Relaxed crystal structures

Ba6PtTe8 (Fm-3m), relaxed in r2SCAN+rVV10:
{"group": "Fm-3m", "cell": {"a": 13.781}, "sites": [["Pt", "4a", 0, 0, 0], ["Ba", "24d", 0, 0.25, 0.25], ["Te", "8c", 0.25, 0.25, 0.25], ["Te", "24e", 0.202, 0, 0]]}

RaBaTe4 (I422), relaxed in r2SCAN+rVV10:
{"group": "I422", "cell": {"a": 7.268, "c": 9.088}, "sites": [["Ba", "2a", 0, 0, 0], ["Ra", "2b", 0, 0, 0.5], ["Te", "8j", 0.1356, 0.6356, 0.25]]}

Ra2BaPtTe2 (P-3m1), relaxed in r2SCAN:
{"group": "P-3m1", "cell": {"a": 4.921, "c": 12.052}, "sites": [["Pt", "1a", 0, 0, 0], ["Ra", "2d", "1/3", "2/3", 0.1484], ["Te", "2d", "2/3", "1/3", 0.329], ["Ba", "1b", 0, 0, 0.5]]}

Ba3PtPo2 (P-3m1), relaxed in r2SCAN+rVV10:
{"group": "P-3m1", "cell": {"a": 4.871, "c": 11.853}, "sites": [["Pt", "1a", 0, 0, 0], ["Ba", "2d", "1/3", "2/3", 0.1405], ["Po", "2d", "2/3", "1/3", 0.3198], ["Ba", "1b", 0, 0, 0.5]]}

BaPt (Fm-3m), no spin, relaxed in r2SCAN+rVV10:
{"group": "Fm-3m", "cell": {"a": 6.335}, "sites": [["Ba", "4a", 0, 0, 0], ["Pt", "4b", 0.5, 0.5, 0.5]]}

RaBaPo2Te2 (C2), relaxed in r2SCAN+rVV10:
{"group": "C2", "cell": {"a": 11.809, "b": 7.328, "c": 7.36, "beta": 128.6}, "sites": [["Ba", "2a", 0, 0, 0], ["Ra", "2b", 0, 0.4985, 0.5], ["Te", "4c", 0.2491, 0.6459, 0.1074], ["Po", "4c", 0.2506, 0.3672, 0.3874]]}

Ra2BaPtPo2 (P-3m1), relaxed in r2SCAN+rVV10:
{"group": "P-3m1", "cell": {"a": 4.944, "c": 12.09}, "sites": [["Pt", "1a", 0, 0, 0], ["Ra", "2d", "1/3", "2/3", 0.1428], ["Po", "2d", "2/3", "1/3", 0.3261], ["Ba", "1b", 0, 0, 0.5]]}
